Relaxed structures from a DFT study of an adlayer of CO on Al-terminated Al3Ti(110)

They can include metastable forms and reference structures, such as a clean host or a free molecule. Learned potentials proposed many of the starting structures, and made any amorphous part.

A slab (Al66COTi18), relaxed in rev-vdW-DF2 with the first 48 atoms held:
86
Lattice="10.842 0 0 -2.7105 12.9145 0 0 0 25" pbc="T T F"
Al 1.355 2.152 6
Al 4.066 2.152 6
Al 6.776 2.152 6
Al 9.487 2.152 6
Al -1.355 6.457 6
Al 1.355 6.457 6
Al 4.066 6.457 6
Al 6.776 6.457 6
Al -1.355 10.762 6
Al 1.355 10.762 6
Al 4.066 10.762 6
Al 6.776 10.762 6
Al 0 0 7.355
Ti 2.711 0 7.355
Al 5.421 0 7.355
Ti 8.132 0 7.355
Ti 0 4.305 7.355
Al 2.71 4.305 7.355
Ti 5.421 4.305 7.355
Al 8.132 4.305 7.355
Al 0 8.61 7.355
Ti 2.711 8.61 7.355
Al 5.421 8.61 7.355
Ti 8.131 8.61 7.355
Al 1.355 2.152 8.71
Al 4.066 2.152 8.71
Al 6.776 2.152 8.71
Al 9.487 2.152 8.71
Al -1.355 6.457 8.71
Al 1.355 6.457 8.71
Al 4.066 6.457 8.71
Al 6.776 6.457 8.71
Al -1.355 10.762 8.71
Al 1.355 10.762 8.71
Al 4.066 10.762 8.71
Al 6.776 10.762 8.71
Ti 0 0 10.066
Al 2.711 0 10.066
Ti 5.421 0 10.066
Al 8.132 0 10.066
Al 0 4.305 10.066
Ti 2.71 4.305 10.066
Al 5.421 4.305 10.066
Ti 8.132 4.305 10.066
Ti 0 8.61 10.066
Al 2.711 8.61 10.066
Ti 5.421 8.61 10.066
Al 8.131 8.61 10.066
Al 1.357 2.155 11.414
Al 4.062 2.151 11.388
Al 6.779 2.152 11.386
Al 9.486 2.155 11.414
Al 1.356 6.455 11.414
Al 4.063 6.457 11.387
Al 6.78 6.459 11.388
Al 9.485 6.455 11.414
Al -1.355 10.762 11.407
Al 1.354 10.76 11.407
Al 4.066 10.762 11.41
Al 6.778 10.764 11.407
Ti 0 4.305 12.784
Ti 2.707 8.618 12.78
Ti 8.136 8.62 12.777
Ti -0.004 12.904 12.777
Ti 5.425 12.906 12.78
Al 2.696 4.304 12.937
Ti 5.422 4.305 12.932
Al 8.147 4.306 12.936
Al 0 8.613 12.968
Al 5.421 8.636 12.962
Al -2.711 12.912 12.968
Al 2.71 12.889 12.962
Al 4.027 2.091 14.014
Al 6.813 2.094 14.012
Al 4.028 6.515 14.013
Al 6.815 6.519 14.013
Al 1.344 2.154 14.068
Al 9.498 2.157 14.068
Al -1.344 6.456 14.069
Al 1.344 6.453 14.068
Al -1.355 10.762 14.062
Al 1.353 10.759 14.063
Al 4.066 10.762 14.068
Al 6.779 10.765 14.063
C 5.432 4.305 14.993
O 5.438 4.306 16.175

A slab (Al66COTi18), relaxed in rev-vdW-DF2 with the first 48 atoms held:
86
Lattice="10.842 0 0 -2.7105 12.9145 0 0 0 25" pbc="T T F"
Al 1.355 2.152 6
Al 4.066 2.152 6
Al 6.776 2.152 6
Al 9.487 2.152 6
Al -1.355 6.457 6
Al 1.355 6.457 6
Al 4.066 6.457 6
Al 6.776 6.457 6
Al -1.355 10.762 6
Al 1.355 10.762 6
Al 4.066 10.762 6
Al 6.776 10.762 6
Al 0 0 7.355
Ti 2.711 0 7.355
Al 5.421 0 7.355
Ti 8.132 0 7.355
Ti 0 4.305 7.355
Al 2.71 4.305 7.355
Ti 5.421 4.305 7.355
Al 8.132 4.305 7.355
Al 0 8.61 7.355
Ti 2.711 8.61 7.355
Al 5.421 8.61 7.355
Ti 8.131 8.61 7.355
Al 1.355 2.152 8.71
Al 4.066 2.152 8.71
Al 6.776 2.152 8.71
Al 9.487 2.152 8.71
Al -1.355 6.457 8.71
Al 1.355 6.457 8.71
Al 4.066 6.457 8.71
Al 6.776 6.457 8.71
Al -1.355 10.762 8.71
Al 1.355 10.762 8.71
Al 4.066 10.762 8.71
Al 6.776 10.762 8.71
Ti 0 0 10.066
Al 2.711 0 10.066
Ti 5.421 0 10.066
Al 8.132 0 10.066
Al 0 4.305 10.066
Ti 2.71 4.305 10.066
Al 5.421 4.305 10.066
Ti 8.132 4.305 10.066
Ti 0 8.61 10.066
Al 2.711 8.61 10.066
Ti 5.421 8.61 10.066
Al 8.131 8.61 10.066
Al 1.351 2.145 11.382
Al 4.06 2.141 11.426
Al 6.782 2.152 11.385
Al 9.486 2.155 11.407
Al -1.353 6.451 11.415
Al 1.356 6.461 11.405
Al 4.073 6.475 11.404
Al 6.788 6.474 11.391
Al -1.354 10.765 11.411
Al 1.352 10.756 11.411
Al 4.064 10.758 11.409
Al 6.776 10.76 11.408
Ti 2.711 0.026 12.797
Ti 0 4.294 12.78
Al 2.665 4.277 12.805
Ti 5.374 4.329 12.839
Ti 2.724 8.595 12.798
Ti 8.151 8.625 12.781
Ti 5.435 12.898 12.771
Al 8.134 4.314 12.971
Al 0.018 8.614 12.985
Al 5.441 8.622 12.97
Al 2.733 12.895 12.986
Al 8.134 12.899 12.952
Al 1.314 2.133 14.028
Al 6.812 2.114 14.017
Al 6.848 6.525 14.034
Al 9.481 2.153 14.056
Al 1.369 6.431 14.06
Al -1.323 6.451 14.068
Al 4.084 6.454 14.074
Al -1.332 10.773 14.066
Al 1.368 10.773 14.072
Al 4.076 10.753 14.066
Al 6.791 10.765 14.065
Al 4.054 2.012 14.247
C 4.431 4.094 14.542
O 3.952 3.517 15.572

A slab (Al66C3O3Ti18), relaxed in rev-vdW-DF2 with the first 48 atoms held:
90
Lattice="10.842 0 0 -2.7105 12.9145 0 0 0 25" pbc="T T F"
Al 1.355 2.152 6
Al 4.066 2.152 6
Al 6.776 2.152 6
Al 9.487 2.152 6
Al -1.355 6.457 6
Al 1.355 6.457 6
Al 4.066 6.457 6
Al 6.776 6.457 6
Al -1.355 10.762 6
Al 1.355 10.762 6
Al 4.066 10.762 6
Al 6.776 10.762 6
Al 0 0 7.355
Ti 2.711 0 7.355
Al 5.421 0 7.355
Ti 8.132 0 7.355
Ti 0 4.305 7.355
Al 2.71 4.305 7.355
Ti 5.421 4.305 7.355
Al 8.132 4.305 7.355
Al 0 8.61 7.355
Ti 2.711 8.61 7.355
Al 5.421 8.61 7.355
Ti 8.131 8.61 7.355
Al 1.355 2.152 8.71
Al 4.066 2.152 8.71
Al 6.776 2.152 8.71
Al 9.487 2.152 8.71
Al -1.355 6.457 8.71
Al 1.355 6.457 8.71
Al 4.066 6.457 8.71
Al 6.776 6.457 8.71
Al -1.355 10.762 8.71
Al 1.355 10.762 8.71
Al 4.066 10.762 8.71
Al 6.776 10.762 8.71
Ti 0 0 10.066
Al 2.711 0 10.066
Ti 5.421 0 10.066
Al 8.132 0 10.066
Al 0 4.305 10.066
Ti 2.71 4.305 10.066
Al 5.421 4.305 10.066
Ti 8.132 4.305 10.066
Ti 0 8.61 10.066
Al 2.711 8.61 10.066
Ti 5.421 8.61 10.066
Al 8.131 8.61 10.066
Al 1.354 2.154 11.399
Al 4.067 2.151 11.374
Al 6.774 2.151 11.372
Al 9.488 2.154 11.398
Al 1.355 6.455 11.412
Al 4.063 6.455 11.388
Al 6.78 6.456 11.39
Al 9.486 6.455 11.409
Al -1.359 10.762 11.387
Al 1.358 10.762 11.388
Al 4.062 10.765 11.395
Al 6.781 10.765 11.39
Ti 0 4.319 12.779
Ti 2.704 8.6 12.773
Ti 8.138 8.601 12.772
Al 0 0 12.914
Al 2.698 4.332 12.94
Ti 5.422 4.336 12.921
Al 8.145 4.333 12.94
Ti -0.009 12.897 12.935
Al 2.71 12.893 12.928
Ti 5.43 12.902 12.937
Al 0 8.576 12.97
Al 5.421 8.604 12.963
Al 1.33 2.211 14.031
Al 4.061 2.159 13.985
Al 6.778 2.162 13.985
Al 9.513 2.212 14.028
Al 4.028 6.522 14.021
Al 6.815 6.523 14.021
Al -1.38 10.695 14.011
Al 1.378 10.689 14.016
Al 4.043 10.694 14.025
Al 6.8 10.698 14.021
Al -1.344 6.456 14.072
Al 1.343 6.454 14.072
C 5.424 4.402 14.983
C -0.043 12.858 14.999
C 5.464 12.873 15.001
O 5.425 4.413 16.164
O -0.057 12.848 16.179
O 5.479 12.868 16.181

A slab (Al66C3O3Ti18), relaxed in rev-vdW-DF2 with the first 48 atoms held:
90
Lattice="10.842 0 0 -2.7105 12.9145 0 0 0 25" pbc="T T F"
Al 1.355 2.152 6
Al 4.066 2.152 6
Al 6.776 2.152 6
Al 9.487 2.152 6
Al -1.355 6.457 6
Al 1.355 6.457 6
Al 4.066 6.457 6
Al 6.776 6.457 6
Al -1.355 10.762 6
Al 1.355 10.762 6
Al 4.066 10.762 6
Al 6.776 10.762 6
Al 0 0 7.355
Ti 2.711 0 7.355
Al 5.421 0 7.355
Ti 8.132 0 7.355
Ti 0 4.305 7.355
Al 2.71 4.305 7.355
Ti 5.421 4.305 7.355
Al 8.132 4.305 7.355
Al 0 8.61 7.355
Ti 2.711 8.61 7.355
Al 5.421 8.61 7.355
Ti 8.131 8.61 7.355
Al 1.355 2.152 8.71
Al 4.066 2.152 8.71
Al 6.776 2.152 8.71
Al 9.487 2.152 8.71
Al -1.355 6.457 8.71
Al 1.355 6.457 8.71
Al 4.066 6.457 8.71
Al 6.776 6.457 8.71
Al -1.355 10.762 8.71
Al 1.355 10.762 8.71
Al 4.066 10.762 8.71
Al 6.776 10.762 8.71
Ti 0 0 10.066
Al 2.711 0 10.066
Ti 5.421 0 10.066
Al 8.132 0 10.066
Al 0 4.305 10.066
Ti 2.71 4.305 10.066
Al 5.421 4.305 10.066
Ti 8.132 4.305 10.066
Ti 0 8.61 10.066
Al 2.711 8.61 10.066
Ti 5.421 8.61 10.066
Al 8.131 8.61 10.066
Al 6.771 2.149 11.39
Al 1.352 2.152 11.387
Al 4.068 2.153 11.388
Al 9.489 2.15 11.395
Al -1.353 6.459 11.389
Al 1.355 6.459 11.412
Al 4.066 6.459 11.409
Al 6.772 6.458 11.389
Al -1.357 10.764 11.374
Al 1.355 10.76 11.399
Al 4.064 10.761 11.398
Al 6.778 10.763 11.373
Ti 0.006 4.314 12.773
Ti 5.415 4.314 12.772
Ti 2.71 8.596 12.779
Al -0.003 0.021 12.927
Ti 2.715 0.018 12.935
Al 5.418 0 12.915
Ti 8.119 0.012 12.937
Al 0.012 8.582 12.942
Al 5.408 8.582 12.939
Ti 8.129 8.579 12.921
Al 2.711 4.339 12.97
Al 8.132 4.311 12.963
Al 1.332 2.226 14.014
Al 4.09 2.219 14.012
Al 6.753 2.217 14.019
Al 9.509 2.219 14.026
Al -1.317 6.393 14.022
Al 6.737 6.391 14.021
Al 1.381 10.704 14.032
Al 4.04 10.702 14.027
Al -1.35 10.754 13.984
Al 6.775 10.753 13.986
Al 1.367 6.461 14.072
Al 4.055 6.459 14.072
C 8.05 0.042 15
C 2.704 0.057 14.999
C 8.109 8.512 14.982
O 8.018 0.047 16.179
O 2.695 0.068 16.178
O 8.1 8.501 16.164

A slab (Al66C3O3Ti18), relaxed in rev-vdW-DF2 with the first 48 atoms held:
90
Lattice="10.842 0 0 -2.7105 12.9145 0 0 0 25" pbc="T T F"
Al 1.355 2.152 6
Al 4.066 2.152 6
Al 6.776 2.152 6
Al 9.487 2.152 6
Al -1.355 6.457 6
Al 1.355 6.457 6
Al 4.066 6.457 6
Al 6.776 6.457 6
Al -1.355 10.762 6
Al 1.355 10.762 6
Al 4.066 10.762 6
Al 6.776 10.762 6
Al 0 0 7.355
Ti 2.711 0 7.355
Al 5.421 0 7.355
Ti 8.132 0 7.355
Ti 0 4.305 7.355
Al 2.71 4.305 7.355
Ti 5.421 4.305 7.355
Al 8.132 4.305 7.355
Al 0 8.61 7.355
Ti 2.711 8.61 7.355
Al 5.421 8.61 7.355
Ti 8.131 8.61 7.355
Al 1.355 2.152 8.71
Al 4.066 2.152 8.71
Al 6.776 2.152 8.71
Al 9.487 2.152 8.71
Al -1.355 6.457 8.71
Al 1.355 6.457 8.71
Al 4.066 6.457 8.71
Al 6.776 6.457 8.71
Al -1.355 10.762 8.71
Al 1.355 10.762 8.71
Al 4.066 10.762 8.71
Al 6.776 10.762 8.71
Ti 0 0 10.066
Al 2.711 0 10.066
Ti 5.421 0 10.066
Al 8.132 0 10.066
Al 0 4.305 10.066
Ti 2.71 4.305 10.066
Al 5.421 4.305 10.066
Ti 8.132 4.305 10.066
Ti 0 8.61 10.066
Al 2.711 8.61 10.066
Ti 5.421 8.61 10.066
Al 8.131 8.61 10.066
Al 1.356 2.154 11.394
Al 4.066 2.152 11.364
Al 6.775 2.151 11.394
Al 9.486 2.152 11.419
Al 1.355 6.458 11.418
Al 4.066 6.459 11.393
Al 6.776 6.457 11.364
Al 9.485 6.455 11.394
Al -1.356 10.762 11.365
Al 1.354 10.76 11.393
Al 4.065 10.762 11.418
Al 6.777 10.765 11.393
Ti 8.132 0 12.781
Ti -0.001 4.305 12.781
Ti 2.71 8.61 12.781
Ti 2.712 0 12.923
Al 10.831 0.026 12.947
Al 2.697 4.331 12.943
Ti 5.418 4.305 12.923
Al 8.142 4.279 12.948
Al 0.01 8.583 12.948
Al 5.408 8.636 12.943
Ti 8.128 8.61 12.923
Al 2.723 12.888 12.944
Al 6.812 2.09 14.027
Al 1.319 2.215 14.027
Al 4.066 2.152 13.966
Al -1.319 6.395 14.028
Al 4.029 6.521 14.025
Al 6.776 6.456 13.968
Al 1.392 10.699 14.025
Al -1.355 10.762 13.969
Al 6.74 10.825 14.025
Al 9.487 2.152 14.076
Al 1.355 6.457 14.076
Al 4.066 10.762 14.076
C 5.387 4.305 14.986
C 8.095 8.61 14.985
C 0.016 12.911 14.986
O 5.371 4.306 16.166
O 8.077 8.611 16.166
O 0.025 12.91 16.166

A slab (Al66C6O6Ti18), relaxed in rev-vdW-DF2 with the first 48 atoms held:
96
Lattice="10.842 0 0 -2.7105 12.9145 0 0 0 25" pbc="T T F"
Al 1.355 2.152 6
Al 4.066 2.152 6
Al 6.776 2.152 6
Al 9.487 2.152 6
Al -1.355 6.457 6
Al 1.355 6.457 6
Al 4.066 6.457 6
Al 6.776 6.457 6
Al -1.355 10.762 6
Al 1.355 10.762 6
Al 4.066 10.762 6
Al 6.776 10.762 6
Al 0 0 7.355
Ti 2.711 0 7.355
Al 5.421 0 7.355
Ti 8.132 0 7.355
Ti 0 4.305 7.355
Al 2.71 4.305 7.355
Ti 5.421 4.305 7.355
Al 8.132 4.305 7.355
Al 0 8.61 7.355
Ti 2.711 8.61 7.355
Al 5.421 8.61 7.355
Ti 8.131 8.61 7.355
Al 1.355 2.152 8.71
Al 4.066 2.152 8.71
Al 6.776 2.152 8.71
Al 9.487 2.152 8.71
Al -1.355 6.457 8.71
Al 1.355 6.457 8.71
Al 4.066 6.457 8.71
Al 6.776 6.457 8.71
Al -1.355 10.762 8.71
Al 1.355 10.762 8.71
Al 4.066 10.762 8.71
Al 6.776 10.762 8.71
Ti 0 0 10.066
Al 2.711 0 10.066
Ti 5.421 0 10.066
Al 8.132 0 10.066
Al 0 4.305 10.066
Ti 2.71 4.305 10.066
Al 5.421 4.305 10.066
Ti 8.132 4.305 10.066
Ti 0 8.61 10.066
Al 2.711 8.61 10.066
Ti 5.421 8.61 10.066
Al 8.131 8.61 10.066
Al 1.355 2.153 11.381
Al 4.065 2.153 11.384
Al 6.776 2.152 11.381
Al 9.486 2.153 11.383
Al -1.356 6.457 11.381
Al 1.354 6.457 11.384
Al 4.065 6.457 11.381
Al 6.775 6.457 11.384
Al -1.356 10.762 11.383
Al 1.354 10.762 11.381
Al 4.065 10.762 11.384
Al 6.775 10.762 11.381
Ti 2.708 0.001 12.905
Al 5.419 0 12.93
Ti 8.13 0 12.905
Al 10.84 0 12.928
Ti -0.002 4.306 12.905
Al 2.708 4.305 12.93
Ti 5.419 4.305 12.905
Al 8.13 4.305 12.928
Al -0.003 8.61 12.929
Ti 2.707 8.61 12.905
Al 5.418 8.61 12.929
Ti 8.129 8.61 12.905
Al 1.352 2.154 14.002
Al 4.063 2.153 14.001
Al 6.774 2.153 14.002
Al 9.484 2.153 14.001
Al 1.352 6.457 14.001
Al 4.063 6.458 14.002
Al 6.774 6.457 14
Al 9.484 6.459 14.002
Al -1.358 10.762 14.001
Al 1.352 10.764 14.002
Al 4.063 10.762 14.001
Al 6.773 10.763 14.001
C 2.702 0.003 14.973
C 8.133 0.001 14.973
C -0.009 4.308 14.973
C 5.425 4.307 14.973
C 2.694 8.612 14.973
C 8.122 8.612 14.973
O 2.699 0.004 16.152
O 8.134 0.001 16.152
O -0.014 4.308 16.152
O 5.428 4.308 16.152
O 2.687 8.612 16.152
O 8.117 8.613 16.152

A slab (Al66C6O6Ti18), relaxed in rev-vdW-DF2 with the first 48 atoms held:
96
Lattice="10.842 0 0 -2.7105 12.9145 0 0 0 25" pbc="T T F"
Al 1.355 2.152 6
Al 4.066 2.152 6
Al 6.776 2.152 6
Al 9.487 2.152 6
Al -1.355 6.457 6
Al 1.355 6.457 6
Al 4.066 6.457 6
Al 6.776 6.457 6
Al -1.355 10.762 6
Al 1.355 10.762 6
Al 4.066 10.762 6
Al 6.776 10.762 6
Al 0 0 7.355
Ti 2.711 0 7.355
Al 5.421 0 7.355
Ti 8.132 0 7.355
Ti 0 4.305 7.355
Al 2.71 4.305 7.355
Ti 5.421 4.305 7.355
Al 8.132 4.305 7.355
Al 0 8.61 7.355
Ti 2.711 8.61 7.355
Al 5.421 8.61 7.355
Ti 8.131 8.61 7.355
Al 1.355 2.152 8.71
Al 4.066 2.152 8.71
Al 6.776 2.152 8.71
Al 9.487 2.152 8.71
Al -1.355 6.457 8.71
Al 1.355 6.457 8.71
Al 4.066 6.457 8.71
Al 6.776 6.457 8.71
Al -1.355 10.762 8.71
Al 1.355 10.762 8.71
Al 4.066 10.762 8.71
Al 6.776 10.762 8.71
Ti 0 0 10.066
Al 2.711 0 10.066
Ti 5.421 0 10.066
Al 8.132 0 10.066
Al 0 4.305 10.066
Ti 2.71 4.305 10.066
Al 5.421 4.305 10.066
Ti 8.132 4.305 10.066
Ti 0 8.61 10.066
Al 2.711 8.61 10.066
Ti 5.421 8.61 10.066
Al 8.131 8.61 10.066
Al 9.492 2.149 11.373
Al 1.358 2.152 11.377
Al 4.072 2.152 11.387
Al 6.782 2.156 11.394
Al 1.351 6.46 11.375
Al 4.062 6.454 11.393
Al 6.771 6.457 11.389
Al 9.485 6.457 11.377
Al -1.356 10.764 11.393
Al 1.355 10.758 11.37
Al 4.066 10.762 11.38
Al 6.776 10.767 11.367
Ti 5.421 4.303 12.771
Ti 2.753 0.013 12.917
Al 5.447 0.03 12.88
Ti 8.136 0.011 12.917
Ti 0.001 4.303 12.907
Al 2.715 4.303 12.94
Al 8.125 4.305 12.943
Ti 2.712 8.598 12.92
Al 5.401 8.578 12.886
Ti 8.098 8.597 12.913
Al -2.69 12.9 12.95
Al -0.013 8.611 12.956
Al 1.355 2.147 13.994
Al 4.086 2.224 14.015
Al 6.752 2.216 14.033
Al 9.477 2.163 13.984
Al 1.363 6.444 13.988
Al 4.088 6.39 14.032
Al 6.753 6.388 14.017
Al 9.484 6.456 13.993
Al 6.752 10.741 13.967
Al 1.373 10.777 13.973
Al 4.063 10.764 13.998
Al -1.352 10.753 14.09
C 3.16 0.082 14.928
C 7.79 8.522 14.941
C 8.202 0.03 14.983
C 0.01 4.301 14.97
C 2.719 8.571 14.987
O 3.36 0.116 16.099
O 7.644 8.493 16.118
C -1.54 10.957 16.079
O 8.24 0.03 16.162
O 0.014 4.301 16.151
O 2.716 8.567 16.166
O -1.656 11.144 17.201

A slab (Al66C6O6Ti18), relaxed in rev-vdW-DF2 with the first 48 atoms held:
96
Lattice="10.842 0 0 -2.7105 12.9145 0 0 0 25" pbc="T T F"
Al 1.355 2.152 6
Al 4.066 2.152 6
Al 6.776 2.152 6
Al 9.487 2.152 6
Al -1.355 6.457 6
Al 1.355 6.457 6
Al 4.066 6.457 6
Al 6.776 6.457 6
Al -1.355 10.762 6
Al 1.355 10.762 6
Al 4.066 10.762 6
Al 6.776 10.762 6
Al 0 0 7.355
Ti 2.711 0 7.355
Al 5.421 0 7.355
Ti 8.132 0 7.355
Ti 0 4.305 7.355
Al 2.71 4.305 7.355
Ti 5.421 4.305 7.355
Al 8.132 4.305 7.355
Al 0 8.61 7.355
Ti 2.711 8.61 7.355
Al 5.421 8.61 7.355
Ti 8.131 8.61 7.355
Al 1.355 2.152 8.71
Al 4.066 2.152 8.71
Al 6.776 2.152 8.71
Al 9.487 2.152 8.71
Al -1.355 6.457 8.71
Al 1.355 6.457 8.71
Al 4.066 6.457 8.71
Al 6.776 6.457 8.71
Al -1.355 10.762 8.71
Al 1.355 10.762 8.71
Al 4.066 10.762 8.71
Al 6.776 10.762 8.71
Ti 0 0 10.066
Al 2.711 0 10.066
Ti 5.421 0 10.066
Al 8.132 0 10.066
Al 0 4.305 10.066
Ti 2.71 4.305 10.066
Al 5.421 4.305 10.066
Ti 8.132 4.305 10.066
Ti 0 8.61 10.066
Al 2.711 8.61 10.066
Ti 5.421 8.61 10.066
Al 8.131 8.61 10.066
Al 1.361 2.153 11.375
Al 4.069 2.151 11.37
Al 6.782 2.156 11.394
Al 9.488 2.151 11.393
Al 1.35 6.461 11.384
Al 4.061 6.455 11.383
Al 6.773 6.458 11.367
Al 9.483 6.457 11.382
Al -1.355 10.758 11.389
Al 1.354 10.757 11.361
Al 4.065 10.765 11.395
Al 6.774 10.765 11.383
Ti 8.138 -0.001 12.77
Al 5.444 0.008 12.91
Ti -0.013 4.29 12.919
Al 2.712 4.307 12.946
Ti 5.435 4.295 12.932
Al 8.135 4.285 12.916
Al -0.023 8.628 12.942
Ti 2.706 8.629 12.919
Al 5.394 8.628 12.88
Ti 8.084 8.628 12.916
Ti 0.016 12.911 12.896
Al 0.003 0.004 12.955
Al 1.353 2.143 13.99
Al 4.069 2.149 13.977
Al 6.804 2.087 14.034
Al 9.46 2.093 14.027
Al -1.347 6.466 14.003
Al 1.361 6.457 14.002
Al 4.069 6.465 14.007
Al 6.789 6.457 13.971
Al 1.383 10.788 13.957
Al 4.091 10.826 14.031
Al 6.74 10.828 14.008
Al -1.364 10.783 14.084
C 2.928 0.062 14.935
C 7.638 8.626 14.919
C -0.086 4.269 14.984
C 5.5 4.27 15.001
C 2.617 8.661 14.984
C -1.008 10.413 16.028
O 3.031 0.087 16.117
O 7.419 8.614 16.087
O -0.118 4.265 16.163
O 5.529 4.266 16.178
O 2.568 8.667 16.162
O -0.795 10.084 17.104

A slab (Al66C9O9Ti18), relaxed in rev-vdW-DF2 with the first 48 atoms held:
102
Lattice="10.842 0 0 -2.7105 12.9145 0 0 0 25" pbc="T T F"
Al 1.355 2.152 6
Al 4.066 2.152 6
Al 6.776 2.152 6
Al 9.487 2.152 6
Al -1.355 6.457 6
Al 1.355 6.457 6
Al 4.066 6.457 6
Al 6.776 6.457 6
Al -1.355 10.762 6
Al 1.355 10.762 6
Al 4.066 10.762 6
Al 6.776 10.762 6
Al 0 0 7.355
Ti 2.711 0 7.355
Al 5.421 0 7.355
Ti 8.132 0 7.355
Ti 0 4.305 7.355
Al 2.71 4.305 7.355
Ti 5.421 4.305 7.355
Al 8.132 4.305 7.355
Al 0 8.61 7.355
Ti 2.711 8.61 7.355
Al 5.421 8.61 7.355
Ti 8.131 8.61 7.355
Al 1.355 2.152 8.71
Al 4.066 2.152 8.71
Al 6.776 2.152 8.71
Al 9.487 2.152 8.71
Al -1.355 6.457 8.71
Al 1.355 6.457 8.71
Al 4.066 6.457 8.71
Al 6.776 6.457 8.71
Al -1.355 10.762 8.71
Al 1.355 10.762 8.71
Al 4.066 10.762 8.71
Al 6.776 10.762 8.71
Ti 0 0 10.066
Al 2.711 0 10.066
Ti 5.421 0 10.066
Al 8.132 0 10.066
Al 0 4.305 10.066
Ti 2.71 4.305 10.066
Al 5.421 4.305 10.066
Ti 8.132 4.305 10.066
Ti 0 8.61 10.066
Al 2.711 8.61 10.066
Ti 5.421 8.61 10.066
Al 8.131 8.61 10.066
Al 1.349 2.168 11.389
Al 4.061 2.197 11.37
Al 6.771 2.181 11.376
Al 9.483 2.17 11.378
Al 1.355 6.429 11.423
Al 4.046 6.428 11.415
Al 6.792 6.41 11.375
Al 9.462 6.414 11.377
Al 1.35 10.772 11.38
Al 4.079 10.765 11.38
Al -1.357 10.718 11.578
Al 6.785 10.722 11.576
Al -0.076 8.476 12.585
Al 5.506 8.457 12.601
Ti 2.698 0.018 12.79
Ti 8.151 -0.001 12.787
Ti 8.136 8.537 12.767
Al -2.697 12.893 12.844
Al 5.431 0.14 12.939
Al 8.103 4.303 12.95
Ti 2.707 8.697 12.927
Ti -0.044 4.344 12.992
Ti 5.381 4.345 12.976
Al 2.674 4.395 13.004
Al 9.472 2.089 13.985
Al 4.033 2.157 13.984
Al -1.366 6.524 14.015
Al 1.367 2.157 14.103
Al 6.8 2.175 14.1
Al 6.81 6.472 14.105
Al 1.357 10.907 14.097
Al 4.027 10.896 14.094
Al 1.354 6.578 14.22
Al 4.056 6.585 14.166
C 1.113 8.627 14.208
C 4.299 8.651 14.202
C -0.85 12.091 14.313
C 6.25 12.117 14.35
Al 6.758 9.778 14.625
Al -1.354 9.722 14.655
C 5.049 4.234 14.99
C -0.483 4.29 14.999
O 0.45 9.583 15.12
O 4.959 9.592 15.125
O -1.346 11.485 15.322
O 6.739 11.519 15.361
C 1.256 1.769 16.063
C 6.818 1.803 16.061
C 6.689 6.633 16.094
O 4.889 4.181 16.166
O -0.693 4.25 16.165
O 1.206 1.449 17.163
O 6.871 1.476 17.16
O 6.675 6.722 17.241

A slab (Al66C9O9Ti18), relaxed in rev-vdW-DF2 with the first 48 atoms held:
102
Lattice="10.842 0 0 -2.7105 12.9145 0 0 0 25" pbc="T T F"
Al 1.355 2.152 6
Al 4.066 2.152 6
Al 6.776 2.152 6
Al 9.487 2.152 6
Al -1.355 6.457 6
Al 1.355 6.457 6
Al 4.066 6.457 6
Al 6.776 6.457 6
Al -1.355 10.762 6
Al 1.355 10.762 6
Al 4.066 10.762 6
Al 6.776 10.762 6
Al 0 0 7.355
Ti 2.711 0 7.355
Al 5.421 0 7.355
Ti 8.132 0 7.355
Ti 0 4.305 7.355
Al 2.71 4.305 7.355
Ti 5.421 4.305 7.355
Al 8.132 4.305 7.355
Al 0 8.61 7.355
Ti 2.711 8.61 7.355
Al 5.421 8.61 7.355
Ti 8.131 8.61 7.355
Al 1.355 2.152 8.71
Al 4.066 2.152 8.71
Al 6.776 2.152 8.71
Al 9.487 2.152 8.71
Al -1.355 6.457 8.71
Al 1.355 6.457 8.71
Al 4.066 6.457 8.71
Al 6.776 6.457 8.71
Al -1.355 10.762 8.71
Al 1.355 10.762 8.71
Al 4.066 10.762 8.71
Al 6.776 10.762 8.71
Ti 0 0 10.066
Al 2.711 0 10.066
Ti 5.421 0 10.066
Al 8.132 0 10.066
Al 0 4.305 10.066
Ti 2.71 4.305 10.066
Al 5.421 4.305 10.066
Ti 8.132 4.305 10.066
Ti 0 8.61 10.066
Al 2.711 8.61 10.066
Ti 5.421 8.61 10.066
Al 8.131 8.61 10.066
Al 1.349 2.169 11.389
Al 4.061 2.197 11.37
Al 6.772 2.181 11.376
Al 9.483 2.17 11.379
Al 1.355 6.429 11.423
Al 4.046 6.428 11.415
Al 6.792 6.41 11.375
Al 9.462 6.414 11.377
Al 1.35 10.772 11.38
Al 4.079 10.765 11.38
Al -1.357 10.718 11.578
Al 6.785 10.721 11.576
Al -0.076 8.476 12.585
Al 5.506 8.456 12.601
Ti 2.698 0.018 12.789
Ti 8.136 8.538 12.767
Al -2.697 12.892 12.844
Ti 5.441 12.913 12.787
Al 5.431 0.141 12.937
Al 8.104 4.304 12.95
Ti 2.707 8.697 12.927
Ti -0.043 4.344 12.993
Ti 5.382 4.344 12.976
Al 2.674 4.394 13.005
Al 9.472 2.088 13.987
Al 4.032 2.157 13.983
Al -1.366 6.525 14.016
Al 1.366 2.156 14.103
Al 6.801 2.176 14.1
Al 6.81 6.472 14.105
Al 1.356 10.908 14.097
Al 4.026 10.897 14.094
Al 1.354 6.578 14.22
Al 4.056 6.585 14.166
C 1.112 8.627 14.208
C 4.299 8.651 14.202
C -0.85 12.091 14.313
C 6.25 12.118 14.351
Al 6.758 9.782 14.622
Al -1.354 9.722 14.655
C 5.058 4.231 14.991
C -0.477 4.291 15.002
O 0.45 9.583 15.12
O 4.96 9.593 15.124
O -1.346 11.485 15.323
O 6.738 11.521 15.363
C 1.277 1.778 16.067
C 6.776 1.756 16.051
C 6.66 6.654 16.09
O 4.902 4.177 16.168
O -0.685 4.252 16.167
O 6.801 1.391 17.139
O 1.242 1.465 17.169
O 6.629 6.757 17.236
